Relaxed structures from a DFT study of a 5-layer stack of MoS2 in AbA BcB CbC AcA CbC stacking; sites lettered from the bottom, anions in capitals

They can include metastable forms, forms that only their symmetry keeps from distorting, and reference structures, such as a clean host or a free molecule. Many lattices were held, and may come from another functional.

A free-standing sheet (5 Mo and 10 S atoms), relaxed in r2SCAN+rVV10:
15
Lattice="2.7463 -1.5856 0 2.7463 1.5856 0 0 0 43" pbc="T T F"
S 0 0 7.505
Mo 1.831 0 9.063
S 0 0 10.622
S 1.831 0 13.722
Mo 3.662 0 15.279
S 1.831 0 16.839
S 3.662 0 19.949
Mo 1.831 0 21.508
S 3.662 0 23.066
S 0 0 26.157
Mo 3.662 0 27.716
S 0 0 29.274
S 3.662 0 32.375
Mo 1.831 0 33.933
S 3.662 0 35.492

A free-standing sheet (5 Mo and 10 S atoms), relaxed in rev-vdW-DF2:
15
Lattice="2.7394 -1.5816 0 2.7394 1.5816 0 0 0 43" pbc="T T F"
S 0 0 7.591
Mo 1.826 0 9.162
S 0 0 10.734
S 1.826 0 13.752
Mo 3.653 0 15.323
S 1.826 0 16.896
S 3.653 0 19.937
Mo 1.826 0 21.51
S 3.653 0 23.081
S 0 0 26.099
Mo 3.653 0 27.671
S 0 0 29.243
S 3.653 0 32.262
Mo 1.826 0 33.834
S 3.653 0 35.405

A free-standing sheet (5 Mo and 10 S atoms), relaxed in optB86b-vdW:
15
Lattice="2.7376 -1.5805 0 2.7376 1.5805 0 0 0 43" pbc="T T F"
S 0 0 7.551
Mo 1.825 0 9.122
S 0 0 10.695
S 1.825 0 13.732
Mo 3.65 0 15.304
S 1.825 0 16.878
S 3.65 0 19.935
Mo 1.825 0 21.509
S 3.65 0 23.081
S 0 0 26.118
Mo 3.65 0 27.691
S 0 0 29.263
S 3.65 0 32.301
Mo 1.825 0 33.873
S 3.65 0 35.445

A free-standing sheet (5 Mo and 10 S atoms), relaxed in LDA:
15
Lattice="2.7023 -1.5602 0 2.7023 1.5602 0 0 0 43" pbc="T T F"
S 0 0 7.901
Mo 1.802 0 9.458
S 0 0 11.017
S 1.802 0 13.909
Mo 3.603 0 15.467
S 1.802 0 17.026
S 3.603 0 19.952
Mo 1.802 0 21.512
S 3.603 0 23.069
S 0 0 25.967
Mo 3.603 0 27.526
S 0 0 29.084
S 3.603 0 31.979
Mo 1.802 0 33.537
S 3.603 0 35.094
